Relaxed structures: P-62m CaAgP(10-10) on Pm-3m BaZrO3(100)

3 cells of CaAgP(10-10) on 5 of BaZrO3(100), with [0001] along [010]; the film is strained by +0.5% and −0.2% in the plane and −0.1% along its normal. The learned potential PET-MAD placed the film on the substrate, for up to three pairs of terminations. DFT then relaxed up to 6 Å on each side of the interface, with the rest of the substrate held and the rest of the film rigid, and the same atoms of each slab alone.

The strained slab of P-62m CaAgP(10-10) alone (36 Ag, 36 Ca and 36 P atoms), relaxed in r2SCAN+rVV10:
108
Lattice="4.1947 0 0 0 20.9735 0 0 0 35.84" pbc="T T F"
Ag 2.097 1.759 6.729
Ag 2.097 8.749 6.729
Ag 2.096 15.741 6.728
P 2.097 6.316 7.007
P 2.096 13.307 7.007
P 2.096 20.298 7.007
Ca 0 4.456 7.233
Ca 4.193 11.447 7.233
Ca 4.194 18.438 7.232
Ca 4.194 0.745 8.532
Ca 0 7.736 8.532
Ca 4.194 14.727 8.531
P 2.098 2.972 8.923
P 2.097 9.963 8.923
P 2.097 16.954 8.922
Ag 2.098 5.519 9.482
Ag 2.095 12.51 9.481
Ag 2.096 19.501 9.481
Ca 0.001 3.547 10.949
Ca 0 10.538 10.949
Ca 0 17.529 10.949
Ag 2.098 1.199 10.999
P 0.001 6.423 11.036
Ag 2.096 8.19 11
P 0.001 13.414 11.036
Ag 2.097 15.181 10.999
P 0.001 20.405 11.036
Ag 2.099 5.566 12.494
Ag 2.099 12.557 12.494
Ag 2.099 19.548 12.494
P 2.099 2.947 12.994
P 2.099 9.939 12.994
P 2.099 16.93 12.994
Ca 0.001 0.901 13.479
Ca 0.001 7.892 13.479
Ca 0.001 14.884 13.479
Ca 0.001 4.398 14.53
Ca 0.001 11.39 14.53
Ca 0.001 18.381 14.53
P 2.099 6.441 15.018
P 2.099 13.432 15.018
P 2.099 20.424 15.018
Ag 2.097 2.068 15.515
Ag 2.097 9.059 15.515
Ag 2.097 16.051 15.515
Ca 0.001 0.037 17.035
P 0.001 2.944 17.034
Ag 2.097 4.688 17.033
Ca 0.001 7.028 17.035
P 0.001 9.935 17.034
Ag 2.097 11.679 17.033
Ca 0.001 14.02 17.035
P 0.001 16.926 17.034
Ag 2.097 18.67 17.033
Ag 2.099 2.07 18.553
Ag 2.099 9.062 18.553
Ag 2.099 16.053 18.553
P 2.099 6.443 19.053
P 2.099 13.434 19.053
P 2.099 20.425 19.053
Ca 0.001 4.397 19.539
Ca 0.001 11.388 19.539
Ca 0.001 18.379 19.539
Ca 0.001 0.903 20.589
Ca 0.001 7.894 20.589
Ca 0.001 14.885 20.589
P 2.099 2.946 21.077
P 2.099 9.937 21.077
P 2.099 16.928 21.077
Ag 2.097 5.564 21.575
Ag 2.097 12.555 21.575
Ag 2.097 19.546 21.575
Ag 2.097 1.192 23.093
Ca 0.001 3.533 23.095
P 0.001 6.44 23.093
Ag 2.097 8.183 23.093
Ca 0.001 10.524 23.095
P 0.001 13.431 23.093
Ag 2.097 15.174 23.093
Ca 0.001 17.515 23.095
P 0.001 20.422 23.093
Ag 2.099 5.566 24.612
Ag 2.099 12.557 24.612
Ag 2.099 19.548 24.612
P 2.097 2.942 25.08
P 2.097 9.933 25.08
P 2.097 16.924 25.08
Ca 0.001 0.917 25.596
Ca 0.001 7.909 25.596
Ca 0.001 14.9 25.596
Ca 0.001 4.354 26.611
Ca 0.001 11.346 26.611
Ca 0.001 18.337 26.611
P 2.097 6.452 27.226
P 2.097 13.443 27.226
P 2.097 20.434 27.226
Ag 2.095 2.035 27.622
Ag 2.095 9.026 27.622
Ag 2.095 16.017 27.622
Ag 2.099 4.482 28.939
Ag 2.099 11.473 28.939
Ag 2.099 18.464 28.939
Ca 4.191 0.119 29.09
P 0.003 2.933 29.094
Ca 4.191 7.11 29.09
P 0.003 9.925 29.094
Ca 4.191 14.101 29.09
P 0.003 16.916 29.094
